Relaxed structures from a DFT study of a C vacancy near the interface of SiO2 on the polar faces of 4H-SiC

They can include metastable forms and reference structures, such as a clean host or a free molecule. Learned potentials proposed many of the starting structures, and made any amorphous part.

A periodic cell (C90H8O63Si120, charge -2), relaxed in r2SCAN:
281
Lattice="11.0972 0 0 -0.4268 11.089 0 -0.8096 0.6209 25.9901" pbc="T T T"
C 4.036 4.628 0.498
C 4.9 1.623 0.638
C 3.136 7.616 0.601
C 7.927 1.032 0.742
C 1.859 2.382 0.743
C 0.94 5.296 0.721
C 6.122 6.858 0.697
C 0.119 8.274 0.732
C 8.235 9.024 0.701
C 2.279 10.556 0.724
C 10.819 0.107 0.751
C 9.984 3.045 0.779
C 7.002 3.876 0.78
C 9.142 6.056 0.813
C 5.264 9.806 0.785
Si 3.599 2.892 1.238
Si 2.726 5.848 1.169
Si 5.712 5.122 1.302
Si 4.829 8.08 1.35
Si 1.83 8.804 1.281
Si 6.99 10.311 1.289
Si 1.433 0.66 1.369
Si 6.561 2.16 1.361
Si 0.58 3.574 1.384
Si 8.705 4.307 1.4
Si -0.262 6.582 1.423
Si 7.815 7.317 1.363
Si 9.948 9.492 1.37
Si 3.988 11.026 1.372
Si 9.602 1.356 1.497
C 2.729 5.838 3.104
C 1.803 8.783 3.113
C 1.443 0.672 3.236
C 6.559 2.127 3.244
C 3.597 2.898 3.157
C 5.708 5.1 3.193
C 7.836 7.318 3.241
C 4.822 8.059 3.219
C 9.961 9.52 3.241
C 6.989 10.3 3.201
C 3.979 11.021 3.239
C 9.573 1.378 3.327
C 0.595 3.605 3.255
C 8.709 4.342 3.267
C -0.258 6.566 3.27
Si 5.287 3.376 3.849
Si 2.32 4.131 3.822
Si 4.425 6.33 3.836
Si 1.472 7.078 3.838
Si 6.106 0.397 3.88
Si 3.156 1.178 3.867
Si 0.188 1.888 3.92
Si 8.267 2.616 3.898
Si 10.425 4.844 3.891
Si 7.415 5.588 3.86
Si 9.556 7.806 3.885
Si 6.523 8.561 3.856
Si 3.452 9.267 3.878
Si 0.597 10.022 3.87
Si 8.692 10.738 3.903
C 5.312 3.362 5.75
C 2.331 4.139 5.734
C 7.444 5.592 5.75
C 4.471 6.265 5.727
C 1.554 7.119 5.699
C 0.681 10.049 5.73
C 6.092 0.363 5.773
C 3.153 1.244 5.758
C 0.178 1.908 5.794
C 8.272 2.619 5.777
C 10.447 4.872 5.767
C 9.578 7.819 5.763
C 6.504 8.554 5.754
C 8.708 10.74 5.782
Si 2.53 8.983 6.198
Si -0.153 6.633 6.341
Si 1.478 0.662 6.377
Si 9.566 1.386 6.381
Si 6.55 2.099 6.382
Si 3.602 2.915 6.385
Si 0.635 3.638 6.371
Si 8.733 4.363 6.368
Si 5.738 5.089 6.364
Si 2.754 5.87 6.355
Si 7.841 7.336 6.361
Si 4.745 8.006 6.446
Si 10.081 9.538 6.372
Si 6.974 10.256 6.397
Si 3.887 11.001 6.467
C -0.174 6.604 8.231
C 7.887 7.337 8.243
C 1.499 0.679 8.291
C 9.588 1.396 8.262
C 6.596 2.134 8.273
C 3.628 2.905 8.298
C 0.658 3.639 8.26
C 8.752 4.368 8.253
C 5.75 5.113 8.258
C 2.78 5.86 8.278
C 4.934 8.043 8.348
C 1.997 8.83 8.266
C 10.047 9.546 8.271
C 7.027 10.28 8.297
C 4.061 11.069 8.371
Si 10.057 3.113 8.845
Si 7.014 3.864 8.84
Si 9.202 6.133 8.812
Si 0.285 8.333 8.843
Si 7.886 0.919 8.914
Si 1.926 2.408 8.917
Si 4.047 4.627 8.916
Si 1.08 5.365 8.895
Si 6.198 6.831 8.912
Si 3.211 7.591 8.925
Si 8.33 9.054 8.89
Si 5.32 9.789 8.938
Si 2.359 10.525 8.924
Si -0.637 11.273 8.896
Si 4.901 1.675 8.964
C 10.07 3.104 10.717
C 7.01 3.856 10.702
C 9.192 6.13 10.674
C 7.895 0.93 10.838
C 1.928 2.421 10.84
C 4.06 4.624 10.84
C 1.075 5.354 10.823
C 6.202 6.827 10.819
C 0.227 8.311 10.776
C 8.321 9.054 10.801
C 2.345 10.543 10.832
C -0.647 11.285 10.804
C 4.903 1.677 10.904
C 3.216 7.573 10.852
C 5.33 9.793 10.854
Si 8.757 4.368 11.105
Si 1.493 0.687 11.418
Si 9.608 1.433 11.448
Si 5.795 5.098 11.405
Si -0.228 6.582 11.384
Si 7.912 7.307 11.394
Si 1.921 8.812 11.42
Si 10.043 9.549 11.387
Si 7.042 10.285 11.445
Si 6.628 2.176 11.463
Si 3.62 2.918 11.509
Si 0.625 3.634 11.452
Si 2.785 5.857 11.463
Si 4.925 8.063 11.473
Si 4.04 11.014 11.488
C 8.759 4.352 12.835
C 1.493 0.691 13.287
C 5.835 5.086 13.297
C -0.261 6.548 13.302
C 7.927 7.282 13.303
C 1.897 8.807 13.31
C 10.039 9.569 13.272
C 7.044 10.288 13.346
C 9.604 1.463 13.443
C 6.644 2.186 13.409
C 0.584 3.637 13.422
C 2.801 5.866 13.382
C 4.94 8.062 13.433
C 4.039 10.992 13.423
C 3.599 2.932 13.487
Si 7.659 5.45 13.811
Si 8.379 2.891 13.892
Si 10.219 4.808 13.856
Si 4.571 6.306 13.939
Si 1.44 7.084 13.906
Si 9.622 7.827 13.855
Si 0.637 10.055 13.895
Si 8.752 10.787 13.936
Si 6.189 0.435 13.974
Si 3.181 1.157 13.978
Si 0.241 1.887 14.002
Si 5.366 3.418 13.98
Si 6.684 8.534 13.975
Si 3.575 9.226 14.042
Si 2.264 4.204 14.054
C 8.746 4.421 15.161
H 1.272 7.153 15.355
O 9.568 7.96 15.495
O 6.071 0.431 15.598
O 2.97 1.039 15.617
O 5.521 3.623 15.623
O 4.795 6.167 15.58
O 7.011 8.573 15.618
O 0.683 10.22 15.551
O 8.759 10.532 15.578
O 0.436 1.672 15.676
O 2.006 4.48 15.682
O 3.338 8.954 15.671
Si 8.511 9.019 16.136
Si 1.541 0.556 16.23
H 8.729 4.462 16.248
Si 5.192 4.915 16.537
H 10.396 1.738 17.093
Si 2.407 5.135 17.111
O 2.448 6.751 17.123
Si 3.08 8.25 17.118
Si 6.22 0.756 17.151
O 7.443 1.796 17.327
O 3.889 4.574 17.439
O 6.28 5.283 17.675
O 8.768 8.966 17.711
O 4.883 1.468 17.753
O 4.54 8.183 17.803
O 1.227 11.51 17.837
O 6.076 10.42 17.889
O 10.012 1.532 17.959
O 2.088 9.104 18.079
O 1.503 4.585 18.339
Si 8.603 2.154 18.392
O 8.722 3.775 18.534
Si 5.577 9.074 18.645
O 8.947 6.483 18.705
Si 8.392 7.993 18.938
Si 1.475 10.328 18.945
O 6.78 8.072 19.047
Si 4.554 2.219 19.154
O 2.991 2.604 19.294
Si 5.882 5.041 19.266
O 5.487 3.486 19.436
Si 8.701 5.081 19.494
Si 1.878 3.707 19.664
H 4.833 5.937 19.742
O 0.06 10.021 19.657
O 8.15 1.447 19.778
O 4.85 9.552 19.994
O 7.227 5.236 20.149
O 0.521 2.998 20.197
O 2.501 10.669 20.175
O 4.966 1.159 20.293
O 9.043 8.589 20.277
O 9.802 4.873 20.651
Si 4.053 10.764 20.682
Si 10.085 9.694 20.824
O 2.425 4.655 20.887
Si 8.652 1.165 21.285
Si -0.522 3.601 21.3
O 9.242 10.987 21.308
O 9.51 2.476 21.717
O 1.013 6.685 21.747
O -0.245 9.019 22.076
O 7.331 0.932 22.207
Si 1.638 5.25 22.187
O 4.507 10.671 22.23
O 0.406 4.206 22.501
Si 0.165 7.624 22.765
Si 5.604 11.534 23.081
O 9.928 6.792 23.2
O 2.518 5.524 23.509
O 5.197 1.591 23.814
O 1.126 7.899 24.034
O 8.809 4.445 24.083
O 4.07 3.699 24.209
O 3.915 8.184 24.249
O 2.606 1.572 24.333
O 9.723 2.025 24.303
O 5.057 5.99 24.303
O 6.642 8.256 24.27
O 2.341 10.105 24.302
O 8.672 10.376 24.323
O 6.133 10.662 24.311
O -0.034 11.25 24.304
Si 9.548 5.869 24.475
Si 3.66 5.175 24.622
Si 4.046 2.205 24.754
Si 5.293 7.513 24.828
Si 2.421 8.556 24.761
Si 7.283 9.672 24.849
Si 1.468 11.318 24.886
Si 9.603 11.624 24.887
Si 8.765 3.115 25.051
O 7.412 2.134 25.325
O -0.13 5.672 25.274
O 8.482 6.732 25.344
H 0.974 3.026 25.638
H -0.774 8.835 25.632
H 6.229 4.478 25.677
H 4.421 10.436 25.684

A periodic cell (C90H8O63Si120), relaxed in r2SCAN:
281
Lattice="11.0972 0 0 -0.4268 11.089 0 -0.8096 0.6209 25.9901" pbc="T T T"
C 4.026 4.615 0.515
C 3.129 7.608 0.613
C 7.923 1.031 0.738
C 4.893 1.603 0.667
C 0.931 5.288 0.714
C 6.104 6.858 0.716
C 0.112 8.266 0.736
C 8.227 9.019 0.695
C 2.277 10.542 0.743
C 10.815 0.101 0.753
C 1.854 2.371 0.753
C 9.977 3.041 0.776
C 6.986 3.875 0.789
C 9.13 6.05 0.797
C 5.261 9.8 0.792
Si 3.594 2.876 1.246
Si 2.718 5.835 1.162
Si 5.695 5.121 1.309
Si 7.807 7.312 1.348
Si 1.821 8.792 1.274
Si 6.992 10.312 1.27
Si 1.427 0.65 1.366
Si 6.556 2.158 1.36
Si 0.572 3.567 1.373
Si 8.695 4.303 1.385
Si -0.278 6.569 1.404
Si 4.819 8.082 1.352
Si 9.935 9.485 1.351
Si 3.985 11.005 1.386
Si 9.6 1.355 1.488
C 2.722 5.825 3.115
C 1.781 8.761 3.13
C 1.444 0.656 3.246
C 6.558 2.132 3.246
C 3.595 2.87 3.177
C 5.689 5.109 3.213
C 7.828 7.315 3.23
C 9.945 9.509 3.231
C 6.997 10.306 3.19
C 9.578 1.381 3.324
C 0.595 3.598 3.253
C 8.698 4.343 3.258
C -0.28 6.548 3.257
C 4.809 8.08 3.257
C 3.983 10.977 3.291
Si 2.323 4.107 3.818
Si 4.412 6.353 3.847
Si 1.437 7.032 3.798
Si 6.548 8.576 3.844
Si 0.558 10.015 3.828
Si 6.136 0.406 3.877
Si 3.165 1.14 3.88
Si 0.193 1.884 3.911
Si 8.272 2.621 3.89
Si 5.284 3.38 3.853
Si 10.413 4.826 3.878
Si 7.407 5.59 3.856
Si 9.543 7.794 3.872
Si 3.405 9.234 3.892
Si 8.696 10.746 3.887
C 2.366 4.104 5.733
C 7.439 5.606 5.748
C 1.475 7.035 5.692
C 6.629 8.596 5.738
C 0.61 10.027 5.722
C 6.224 0.442 5.763
C 3.238 1.069 5.783
C 0.227 1.892 5.787
C 8.31 2.639 5.771
C 5.314 3.407 5.754
C 10.444 4.842 5.758
C 4.437 6.458 5.752
C 9.586 7.804 5.756
C 8.752 10.765 5.77
Si 1.943 8.789 6.174
Si 1.506 0.644 6.395
Si 9.601 1.403 6.383
Si 6.602 2.164 6.388
Si 3.639 2.851 6.397
Si 0.654 3.627 6.375
Si 8.732 4.367 6.372
Si 5.721 5.165 6.373
Si 2.771 5.853 6.374
Si -0.218 6.571 6.352
Si 7.873 7.332 6.365
Si 10.021 9.526 6.382
Si 7.062 10.3 6.402
Si 4.934 8.263 6.459
Si 4.192 10.914 6.489
C -0.184 6.59 8.228
C 7.889 7.343 8.241
C 1.992 8.819 8.161
C 1.507 0.67 8.285
C 9.604 1.402 8.257
C 6.608 2.145 8.271
C 3.638 2.889 8.293
C 0.667 3.635 8.255
C 8.754 4.371 8.25
C 5.745 5.13 8.254
C 2.78 5.854 8.273
C 4.936 8.083 8.325
C 10.044 9.543 8.265
C 7.049 10.293 8.297
C 4.09 11.046 8.356
Si 7.017 3.876 8.846
Si 9.192 6.128 8.827
Si 0.254 8.317 8.844
Si 7.904 0.933 8.925
Si 1.934 2.405 8.923
Si 10.063 3.118 8.852
Si 4.053 4.62 8.92
Si 1.079 5.355 8.904
Si 6.199 6.839 8.911
Si 3.225 7.581 8.9
Si 8.332 9.055 8.907
Si 2.373 10.53 8.899
Si -0.635 11.274 8.903
Si 4.915 1.676 8.967
Si 5.354 9.801 8.975
C 10.077 3.107 10.714
C 7.012 3.863 10.698
C 9.193 6.132 10.676
C 7.906 0.936 10.837
C 1.935 2.418 10.831
C 4.064 4.622 10.829
C 1.08 5.352 10.815
C 6.2 6.838 10.805
C 3.22 7.582 10.814
C 0.24 8.311 10.756
C 8.329 9.055 10.803
C 2.357 10.53 10.795
C -0.64 11.286 10.796
C 4.91 1.671 10.891
C 5.349 9.797 10.863
Si 8.761 4.368 11.111
Si 1.502 0.683 11.409
Si 5.798 5.103 11.406
Si -0.223 6.577 11.387
Si 7.915 7.31 11.402
Si 1.929 8.811 11.417
Si 10.051 9.552 11.389
Si 9.616 1.437 11.459
Si 6.636 2.179 11.469
Si 3.626 2.915 11.512
Si 0.631 3.632 11.458
Si 2.79 5.858 11.456
Si 4.931 8.069 11.477
Si 7.058 10.292 11.461
Si 4.05 11.012 11.491
C 8.765 4.351 12.836
C 1.505 0.688 13.269
C 5.841 5.09 13.288
C -0.255 6.55 13.294
C 7.931 7.282 13.298
C 1.906 8.807 13.293
C 10.049 9.567 13.264
C 7.053 10.29 13.347
C 9.613 1.463 13.438
C 6.649 2.188 13.403
C 0.592 3.637 13.413
C 2.808 5.87 13.365
C 4.944 8.063 13.422
C 4.043 10.991 13.412
C 3.607 2.933 13.476
Si 7.665 5.449 13.814
Si 8.386 2.891 13.897
Si 10.225 4.808 13.857
Si 4.577 6.307 13.939
Si 1.447 7.085 13.9
Si 9.627 7.827 13.856
Si 0.647 10.055 13.889
Si 8.762 10.787 13.941
Si 6.195 0.437 13.978
Si 3.188 1.158 13.975
Si 0.253 1.885 13.999
Si 5.373 3.422 13.98
Si 6.69 8.536 13.979
Si 3.58 9.226 14.043
Si 2.27 4.207 14.051
C 8.754 4.422 15.162
H 1.281 7.159 15.346
O 9.572 7.958 15.489
O 0.694 10.222 15.537
O 6.066 0.434 15.593
O 2.977 1.037 15.607
O 5.529 3.63 15.614
O 4.802 6.169 15.571
O 7.018 8.573 15.612
O 8.772 10.527 15.575
O 0.45 1.671 15.662
O 2.006 4.49 15.668
O 3.337 8.948 15.66
Si 8.518 9.016 16.143
Si 1.549 0.554 16.23
H 8.738 4.464 16.248
Si 5.195 4.919 16.539
H 10.403 1.751 17.11
Si 2.406 5.135 17.11
O 2.447 6.752 17.107
Si 3.082 8.249 17.119
Si 6.224 0.751 17.155
O 7.448 1.79 17.318
O 3.886 4.57 17.424
O 6.281 5.287 17.672
O 8.775 8.961 17.712
O 4.885 1.457 17.754
O 4.543 8.182 17.794
O 1.228 11.51 17.832
O 6.085 10.41 17.875
O 10.012 1.522 17.965
O 2.087 9.107 18.068
O 1.503 4.581 18.334
Si 8.602 2.15 18.392
O 8.724 3.771 18.526
Si 5.583 9.069 18.641
O 8.953 6.478 18.7
Si 8.396 7.985 18.941
Si 1.474 10.327 18.943
O 6.784 8.066 19.042
Si 4.557 2.216 19.153
O 2.993 2.601 19.287
Si 5.885 5.041 19.267
O 5.491 3.484 19.423
Si 8.704 5.076 19.49
Si 1.879 3.7 19.659
H 4.834 5.935 19.741
O 0.059 10.023 19.653
O 8.143 1.444 19.777
O 4.856 9.553 19.986
O 7.231 5.233 20.148
O 0.522 2.991 20.195
O 2.502 10.667 20.17
O 4.967 1.161 20.298
O 9.047 8.582 20.28
O 9.803 4.867 20.648
Si 4.053 10.762 20.673
Si 10.085 9.693 20.82
O 2.425 4.646 20.888
Si 8.651 1.161 21.281
Si -0.524 3.593 21.294
O 9.237 10.981 21.314
O 9.509 2.47 21.722
O 1.03 6.685 21.757
O -0.239 9.022 22.077
O 7.332 0.929 22.217
Si 1.636 5.238 22.184
O 4.501 10.663 22.227
O 0.399 4.202 22.502
Si 0.168 7.625 22.755
Si 5.6 11.522 23.07
O 9.932 6.79 23.194
O 2.512 5.497 23.52
O 5.192 1.563 23.837
O 1.112 7.897 24.048
O 8.798 4.445 24.085
O 9.72 2.02 24.309
O 4.09 3.685 24.253
O 5.05 5.98 24.333
O 3.906 8.174 24.259
O 6.637 8.236 24.288
O 2.349 10.102 24.323
O 8.673 10.363 24.33
O 6.127 10.647 24.309
O -0.034 11.236 24.322
O 2.595 1.574 24.362
Si 9.551 5.864 24.459
Si 3.652 5.161 24.625
Si 4.047 2.184 24.766
Si 5.28 7.507 24.833
Si 2.411 8.547 24.757
Si 7.278 9.662 24.836
Si 1.467 11.311 24.892
Si 9.597 11.617 24.879
Si 8.758 3.113 25.04
O 7.404 2.136 25.328
O -0.132 5.652 25.273
O 8.495 6.739 25.337
H 0.977 3.011 25.646
H -0.765 8.83 25.634
H 6.202 4.485 25.684
H 4.411 10.432 25.69

A periodic cell (C90H8O63Si120, charge +1, net moment 1 μB), relaxed in r2SCAN:
281
Lattice="11.0972 0 0 -0.4268 11.089 0 -0.8096 0.6209 25.9901" pbc="T T T"
C 4.073 4.618 0.494
C 4.94 1.615 0.648
C 3.185 7.607 0.609
C 7.973 1.025 0.724
C 0.985 5.286 0.715
C 6.184 6.836 0.666
C 8.291 9.01 0.687
C 10.862 0.097 0.752
C 1.896 2.367 0.75
C 10.025 3.035 0.776
C 7.047 3.867 0.767
C 9.202 6.05 0.806
C 0.202 8.275 0.804
C 5.318 9.801 0.765
C 2.329 10.544 0.752
Si 2.766 5.835 1.15
Si 3.635 2.882 1.222
Si 7.049 10.307 1.248
Si 6.606 2.154 1.339
Si 5.753 5.109 1.269
Si 7.872 7.303 1.329
Si 4.904 8.057 1.276
Si 1.919 8.803 1.327
Si 4.043 11.019 1.348
Si 1.468 0.648 1.365
Si 0.615 3.565 1.37
Si 8.751 4.3 1.377
Si -0.208 6.569 1.427
Si 9.996 9.486 1.363
Si 9.645 1.35 1.482
C 2.76 5.829 3.114
C 6.6 2.128 3.234
C 3.626 2.879 3.158
C 5.743 5.087 3.177
C 7.896 7.302 3.218
C 4.926 8.021 3.155
C 1.929 8.791 3.241
C 7.044 10.299 3.178
C 1.475 0.658 3.252
C 9.609 1.377 3.321
C 0.626 3.598 3.254
C 8.746 4.342 3.256
C -0.202 6.562 3.288
C 10.016 9.511 3.251
C 4.043 11.006 3.254
Si 3.186 1.161 3.848
Si 5.316 3.369 3.83
Si 2.346 4.113 3.811
Si 7.448 5.58 3.838
Si 4.463 6.311 3.785
Si 1.515 7.063 3.848
Si 6.618 8.555 3.799
Si 3.673 9.235 3.784
Si 6.176 0.406 3.857
Si 0.213 1.889 3.912
Si 8.303 2.619 3.882
Si 10.455 4.835 3.884
Si 9.596 7.795 3.875
Si 0.633 10.021 3.869
Si 8.736 10.742 3.887
C 5.305 3.379 5.736
C 2.338 4.132 5.729
C 7.441 5.594 5.734
C 4.445 6.343 5.697
C 6.583 8.573 5.705
C 6.122 0.377 5.758
C 3.161 1.173 5.754
C 0.189 1.906 5.79
C 8.282 2.622 5.766
C 10.448 4.862 5.766
C 1.53 7.12 5.75
C 9.583 7.813 5.762
C 0.623 10.049 5.768
C 8.716 10.756 5.773
Si 4.902 8.043 6.317
Si 1.461 0.688 6.413
Si 9.569 1.398 6.388
Si 6.566 2.131 6.383
Si 3.609 2.905 6.392
Si 0.634 3.636 6.384
Si 8.726 4.36 6.37
Si 5.735 5.108 6.356
Si 2.761 5.849 6.386
Si -0.213 6.596 6.377
Si 7.864 7.32 6.358
Si 9.998 9.533 6.404
Si 7.007 10.276 6.399
Si 1.873 8.854 6.459
Si 3.977 11.068 6.467
C 8.723 4.366 8.244
C 5.715 5.123 8.235
C -0.219 6.595 8.248
C 7.851 7.344 8.229
C 4.852 8.098 8.217
C 1.468 0.682 8.298
C 9.567 1.4 8.259
C 6.569 2.135 8.261
C 3.604 2.897 8.288
C 0.636 3.639 8.26
C 2.752 5.854 8.279
C 1.895 8.815 8.315
C 10.002 9.546 8.284
C 7.003 10.288 8.285
C 4.019 11.039 8.326
Si 6.986 3.87 8.841
Si 9.152 6.122 8.831
Si 7.866 0.929 8.925
Si 1.898 2.415 8.938
Si 10.03 3.116 8.859
Si 4.023 4.62 8.925
Si 1.043 5.356 8.92
Si 6.152 6.844 8.873
Si 3.174 7.574 8.927
Si 0.174 8.309 8.922
Si 8.286 9.057 8.911
Si 5.301 9.8 8.931
Si -0.677 11.279 8.921
Si 4.876 1.679 8.964
Si 2.312 10.545 8.952
C 10.04 3.107 10.718
C 6.973 3.862 10.69
C 9.15 6.132 10.677
C 7.866 0.935 10.832
C 1.897 2.423 10.84
C 4.026 4.622 10.828
C 1.04 5.356 10.826
C 6.148 6.849 10.772
C 3.183 7.582 10.825
C 0.18 8.308 10.804
C 8.285 9.058 10.8
C 5.297 9.795 10.828
C 2.313 10.54 10.825
C -0.68 11.287 10.809
C 4.87 1.667 10.882
Si 8.721 4.367 11.115
Si 1.458 0.691 11.432
Si 5.759 5.107 11.396
Si -0.271 6.572 11.414
Si 7.869 7.313 11.395
Si 1.884 8.812 11.438
Si 10.001 9.557 11.415
Si 9.575 1.439 11.47
Si 6.597 2.179 11.467
Si 3.588 2.916 11.518
Si 0.591 3.635 11.472
Si 2.753 5.856 11.469
Si 4.889 8.074 11.477
Si 7.01 10.292 11.454
Si 4.011 11.012 11.497
C 8.727 4.351 12.838
C 1.464 0.691 13.283
C 5.804 5.095 13.274
C -0.298 6.546 13.311
C 7.886 7.283 13.289
C 1.866 8.808 13.308
C 10.004 9.572 13.28
C 7.009 10.292 13.338
C 9.572 1.465 13.445
C 6.609 2.19 13.395
C 0.552 3.639 13.422
C 2.771 5.872 13.371
C 4.907 8.067 13.413
C 4.009 10.992 13.412
C 3.571 2.934 13.474
Si 7.624 5.451 13.812
Si 8.344 2.893 13.901
Si 10.182 4.806 13.87
Si 4.543 6.311 13.938
Si 1.408 7.084 13.915
Si 9.582 7.828 13.863
Si 0.606 10.058 13.906
Si 8.716 10.79 13.949
Si 6.158 0.44 13.98
Si 3.153 1.16 13.98
Si 0.214 1.887 14.014
Si 5.337 3.427 13.976
Si 6.65 8.539 13.978
Si 3.545 9.227 14.05
Si 2.234 4.208 14.06
C 8.705 4.423 15.164
H 1.245 7.157 15.362
O 9.522 7.958 15.492
O 6.046 0.441 15.593
O 2.95 1.039 15.61
O 5.505 3.639 15.605
O 4.785 6.175 15.564
O 6.976 8.575 15.608
O 0.66 10.227 15.55
O 8.72 10.531 15.579
O 0.423 1.675 15.671
O 1.98 4.492 15.673
O 3.318 8.948 15.662
Si 1.524 0.559 16.244
H 8.683 4.464 16.25
Si 8.473 9.02 16.151
Si 5.178 4.926 16.538
H 10.399 1.769 17.116
Si 2.387 5.14 17.115
O 2.431 6.756 17.105
Si 3.074 8.251 17.127
Si 6.217 0.749 17.158
O 7.442 1.788 17.316
O 3.869 4.575 17.418
O 6.269 5.292 17.665
O 8.746 8.968 17.716
O 1.646 0.428 17.842
O 4.879 1.45 17.76
O 4.539 8.179 17.79
O 6.082 10.403 17.868
O 10.006 1.528 17.966
O 2.088 9.117 18.074
O 1.489 4.582 18.338
Si 8.596 2.158 18.39
O 8.717 3.78 18.516
Si 5.575 9.067 18.642
O 8.947 6.486 18.701
Si 8.385 7.99 18.95
Si 1.473 10.333 18.952
O 6.773 8.065 19.055
Si 4.553 2.217 19.156
O 2.989 2.599 19.28
Si 5.88 5.044 19.264
O 5.487 3.487 19.415
Si 8.7 5.081 19.485
O 0.056 10.019 19.649
Si 1.877 3.697 19.657
H 4.828 5.936 19.739
O 8.144 1.456 19.78
O 4.844 9.559 19.981
O 7.227 5.235 20.143
O 0.523 2.991 20.202
O 2.497 10.674 20.183
O 4.963 1.169 20.31
O 9.041 8.589 20.286
O 9.802 4.872 20.643
Si 4.052 10.768 20.677
Si 10.086 9.698 20.817
O 2.434 4.645 20.881
Si 8.664 1.17 21.276
Si -0.522 3.604 21.294
O 9.251 10.993 21.314
O 9.512 2.481 21.732
O 1.06 6.702 21.747
O -0.229 9.033 22.076
O 7.351 0.928 22.217
Si 1.649 5.247 22.17
O 4.517 10.659 22.229
O 0.404 4.224 22.498
Si 0.198 7.64 22.744
Si 5.627 11.509 23.065
O 9.973 6.794 23.197
O 2.533 5.505 23.506
O 5.232 1.549 23.849
O 1.146 7.914 24.04
O 8.84 4.453 24.097
O 4.113 3.683 24.223
O 9.784 2.023 24.312
O 5.093 5.966 24.289
O 3.952 8.163 24.256
O 6.7 8.226 24.255
O 2.41 10.106 24.331
O 8.723 10.363 24.323
O 6.169 10.632 24.302
O 0.012 11.216 24.33
O 2.624 1.574 24.368
Si 9.605 5.869 24.459
Si 3.686 5.163 24.589
Si 4.081 2.188 24.747
Si 2.454 8.545 24.743
Si 5.343 7.489 24.787
Si 7.331 9.653 24.816
Si 1.511 11.303 24.893
Si 9.644 11.613 24.873
Si 8.812 3.111 25.033
O 7.461 2.126 25.319
O -0.08 5.648 25.278
O 8.572 6.759 25.352
H 1.004 3.001 25.645
H 6.27 4.468 25.662
H -0.617 8.849 25.697
H 4.475 10.453 25.663
